Tetragonal Nb8Ag from first principles

This crystal was modelled from Nb8Au (I4/mmm; itself a constructed crystal) by replacing Au by Ag.

Method
r2SCAN: meta-GGA DFT, gave the structure
HSE06: hybrid DFT, relaxed for itself
PBEsol: plane-wave DFT, relaxed for itself
SevenNet-0: machine-learned potential, relaxed for itself

Computing times, on virtual CPUs of a shared AMD EPYC server
Method | k-points | One run
r2SCAN | 9×9×9 | 77 s on 1 CPU
PBEsol | 9×9×9 | 53 s on 1 CPU
r2SCAN+D3(BJ)-ATM | 9×9×9 | 80 s on 2 CPUs
HSE06 | 9×9×9 | 49 s on 16 CPUs
HISS | 9×9×9 | 56 s on 16 CPUs
SevenNet-0 | n/a | under 1 s on 1 CPU
One run is the wall time to compute the 9-atom cell from scratch, at fixed geometry with those k-points, plus any analysis of its bands, orbitals and charges, which differs between methods.

HSE06 tends to make a metal's bands too wide and its moments too large, so a GGA is often nearer to measurement. The density of states is a broadened average over interpolated bands, and can be 20% or more from the value at the Fermi level itself.

Structure
The crystal is tetragonal (I4/mmm). Its primitive cell in POSCAR format:
Nb8Ag
1.0
0 0 -3.3915
4.8852 -4.8852 -1.6957
-4.8852 -4.8852 1.6957
Nb Ag
8 1
Direct
0.6696 0 0.3392
0.3304 0 0.6608
0.3304 0.3392 0
0.6696 0.6608 0
0.6681 0.3319 0.6681
0.3319 0.6681 0.3319
0 0.6681 0.6681
0 0.3319 0.3319
0 0 0

Stability
At 0 K, PBEsol finds no imaginary vibration at the zone centre. In r2SCAN it is unstable against its elements.

Properties
Property | r2SCAN | HSE06 | PBEsol | SevenNet-0
Formation energy (eV/atom) | 0.071 | 0.076 | 0.063 | 0.087
Volume per atom (Å³) | 17.99 | 17.84 | 17.50 | 18.42
Bulk modulus (GPa) | 170 | n/a | 179 | 158
Density of states at E_F (states/eV per atom) | 0.95 | 0.79 | 0.96 | n/a
Shear modulus (GPa) | 38 | n/a | 44 | 11
Debye temperature from elasticity (K) | 267 | n/a | 287 | 146
Highest phonon at Γ (cm⁻¹) | n/a | n/a | 227 | 159

It has no band gap in r2SCAN, and the states at the Fermi level are mainly Nb d. It has none in HSE06 or HISS either. The tight-binding model GFN1-xTB disagrees on the bulk modulus, giving 111 GPa.